Relaxed structures from a DFT study of these cases:
- rutile TiO2 with 1 Y for Ti and 1 interstitial H in 8 formula units; lowest arrangement found, stress-free
- anatase TiO2 with 1 Y for Ti and 1 interstitial H in 8 formula units; lowest arrangement found, stress-free

They can include metastable forms, forms that only their symmetry keeps from distorting, and reference structures, such as a clean host or a free molecule. Many lattices were held, and may come from another functional. Learned potentials proposed many of the starting structures, and made any amorphous part.

A crystal, started in the rutile structure (1 H, 16 O, 7 Ti and 1 Y atoms), loosely relaxed in PBEsol with the lattice free:
25
Lattice="4.8646 4.7144 0.0229 4.6535 -4.5047 -0.0136 -4.765 -0.1283 -6.0472" pbc="T T T"
H 2.165 0.412 -5.981
Ti 0.013 4.423 -5.993
O 0.891 -1.004 -4.837
O -0.902 0.959 -4.769
Ti 2.193 -2.383 -4.668
O 3.902 1.009 -4.516
Ti 2.527 2.473 -4.457
O 0.975 3.659 -4.486
O 1.471 -3.152 -3.077
Y 0.116 -0.013 -3.05
O 3.21 -1.294 -3.032
Ti 4.589 0.009 -3.041
O 1.661 1.489 -3.034
O 3.292 3.29 -3.033
Ti 2.349 -2.313 -1.621
O 5.611 -0.816 -1.599
O 3.903 1.032 -1.591
Ti 2.344 2.374 -1.547
O 3.763 -3.546 -1.329
O 0.929 -1.054 -1.262
Ti 4.545 0.022 -0.077
O 1.573 1.401 -0.085
O 3.218 -1.292 -0.011
O 7.963 -1.125 -0.033
O 6.367 1.357 0

A crystal, started in the rutile structure (1 H, 16 O, 7 Ti and 1 Y atoms), relaxed in PBEsol with the lattice free:
25
Lattice="4.9116 4.7851 0.0196 4.6277 -4.5027 -0.0073 -4.7775 -0.1585 -6.0362" pbc="T T T"
Ti 0.034 -4.49 -5.982
H 2.178 0.454 -5.999
O 1.593 1.256 -5.994
O 0.831 -1.031 -4.801
O -0.967 0.924 -4.753
Ti 2.394 -2.144 -4.597
O 3.912 1.062 -4.476
O 1.012 3.735 -4.456
Ti 2.418 2.405 -4.383
O 1.375 -3.194 -3.006
O 3.096 -1.355 -3.039
Y 0.042 -0.033 -3.021
Ti 4.936 0.349 -2.993
O 1.606 1.496 -3.01
O 3.283 3.294 -2.997
O 5.59 -0.78 -1.571
O 3.877 1.056 -1.563
Ti 2.344 -2.216 -1.539
Ti 2.443 2.448 -1.496
O 3.71 -3.546 -1.287
O 0.887 -1.031 -1.231
Ti 4.508 -0.027 -0.062
O 1.536 1.414 -0.059
O 3.176 -1.3 -0.007
O 7.897 -1.118 -0.04

A crystal, started in the rutile structure (1 H, 16 O, 7 Ti and 1 Y atoms), relaxed in r2SCAN+rVV10 with the lattice free:
25
Lattice="4.8794 4.7582 0.017 4.6261 -4.507 -0.0074 -4.7588 -0.1412 -6.0591" pbc="T T T"
Ti 0.033 -4.507 -6.008
H 2.155 0.466 -6.02
O 1.57 1.25 -6.021
O 0.839 -1.032 -4.818
O -0.961 0.93 -4.77
Ti 2.396 -2.144 -4.622
O 3.893 1.048 -4.497
O 0.991 3.717 -4.478
Ti 2.421 2.405 -4.404
O 3.103 -1.348 -3.051
O 1.38 -3.195 -3.019
Y 0.048 -0.031 -3.033
Ti 4.901 0.316 -3.008
O 1.606 1.491 -3.022
O 3.258 3.284 -3.009
Ti 2.35 -2.22 -1.551
O 5.573 -0.799 -1.575
O 3.863 1.042 -1.567
Ti 2.415 2.425 -1.502
O 3.706 -3.547 -1.295
O 0.888 -1.037 -1.239
Ti 4.505 -0.024 -0.059
O 1.525 1.4 -0.061
O 3.172 -1.304 -0.003
O 7.894 -1.137 -0.037

A crystal, started in the rutile structure (1 H, 16 O, 7 Ti and 1 Y atoms), relaxed in LDA with the lattice free:
25
Lattice="4.8239 4.6633 0.0151 4.6092 -4.4539 -0.0088 -4.7205 -0.12 -5.9927" pbc="T T T"
O -1.587 -1.4 -5.991
H 2.174 0.373 -5.967
O 1.579 1.181 -5.971
Ti 0.03 -4.457 -5.94
O 0.827 -1.034 -4.78
O -0.924 0.952 -4.705
Ti 2.389 -2.118 -4.56
O 3.861 1.034 -4.451
Ti 2.402 2.37 -4.374
O 0.943 3.634 -4.425
O 1.389 -3.147 -3
O 3.081 -1.288 -3.013
Y 0.074 -0.061 -2.998
Ti 4.835 0.276 -2.981
O 1.6 1.447 -2.981
O 3.199 3.252 -2.983
O 5.514 -0.819 -1.562
O 3.842 1.044 -1.551
Ti 2.342 -2.21 -1.538
Ti 2.366 2.37 -1.486
O 3.715 -3.487 -1.297
O 0.87 -1.052 -1.209
Ti 4.485 -0.014 -0.061
O 7.824 -1.09 -0.034
O 1.526 1.361 -0.049
